Relaxed crystal structures

Zn2Cr5(PO4)6 (P-1), relaxed in r2SCAN+U:
{"group": "P-1", "cell": {"a": 6.301, "b": 7.856, "c": 9.326, "alpha": 105.61, "beta": 107.24, "gamma": 101.9}, "sites": [["Zn", "2i", 0.2944, 0.8083, 0.3011], ["Cr", "1a", 0, 0, 0], ["Cr", "2i", 0.0433, 0.7119, 0.522], ["Cr", "2i", 0.3793, 0.4555, 0.1066], ["P", "2i", 0.0986, 0.5992, 0.8348], ["P", "2i", 0.2216, 0.1486, 0.762], ["P", "2i", 0.4007, 0.2356, 0.3702], ["O", "2i", 0.0157, 0.1926, 0.6553], ["O", "2i", 0.0769, 0.5513, 0.6568], ["O", "2i", 0.1272, 0.7977, 0.9171], ["O", "2i", 0.1184, 0.5295, 0.1579], ["O", "2i", 0.2029, 0.9473, 0.6958], ["O", "2i", 0.2162, 0.1987, 0.9346], ["O", "2i", 0.2541, 0.2944, 0.4655], ["O", "2i", 0.289, 0.032, 0.2553], ["O", "2i", 0.316, 0.5453, 0.9199], ["O", "2i", 0.3581, 0.7419, 0.502], ["O", "2i", 0.4425, 0.357, 0.2732], ["O", "2i", 0.4547, 0.2711, 0.7685]]}

Zn3Cr3O8 (R-3m), relaxed in r2SCAN+U:
{"group": "R-3m", "cell": {"a": 5.9, "c": 14.433}, "sites": [["Zn", "3a", 0, 0, 0], ["Zn", "6c", 0, 0, 0.3778], ["Cr", "9d", 0.5, 0, 0.5], ["O", "6c", 0, 0, 0.2399], ["O", "18h", 0.1543, 0.8457, 0.093]]}

Zn3Cr3O8 (C2/m), relaxed in HSEsol:
{"group": "C2/m", "cell": {"a": 10.123, "b": 5.835, "c": 5.887, "beta": 125.58}, "sites": [["Zn", "2a", 0, 0, 0], ["Zn", "4i", 0.3725, 0, 0.1334], ["Cr", "2c", 0, 0, 0.5], ["Cr", "4f", 0.25, 0.25, 0.5], ["O", "4i", 0.2385, 0, 0.7182], ["O", "4i", 0.2406, 0, 0.271], ["O", "8j", 0.012, 0.2279, 0.2866]]}

ZnCrP2O7 (P21/c), relaxed in r2SCAN+U:
{"group": "P2_1/c", "cell": {"a": 7.026, "b": 8.317, "c": 9.218, "beta": 109.79}, "sites": [["Cr", "4e", 0.2397, 0.938, 0.1115], ["Zn", "4e", 0.6887, 0.4342, 0.8133], ["P", "4e", 0.931, 0.7565, 0.7513], ["P", "4e", 0.5404, 0.7723, 0.4735], ["O", "4e", 0.7558, 0.8103, 0.5948], ["O", "4e", 0.3877, 0.7577, 0.5591], ["O", "4e", 0.1199, 0.7495, 0.7035], ["O", "4e", 0.9491, 0.89, 0.8674], ["O", "4e", 0.8793, 0.5962, 0.8018], ["O", "4e", 0.4966, 0.9117, 0.3625], ["O", "4e", 0.5472, 0.611, 0.3939]]}

Cr2O(PO4) (Pnma), relaxed in r2SCAN+U:
{"group": "Pnma", "cell": {"a": 7.406, "b": 6.452, "c": 7.317}, "sites": [["Cr", "4a", 0, 0, 0], ["Cr", "4c", 0.344, 0.25, 0.2236], ["P", "4c", 0.392, 0.75, 0.1231], ["O", "4c", 0.0899, 0.25, 0.1414], ["O", "4c", 0.5723, 0.75, 0.0258], ["O", "4c", 0.2336, 0.75, -0.0116], ["O", "8d", 0.3727, 0.5591, 0.2502]]}
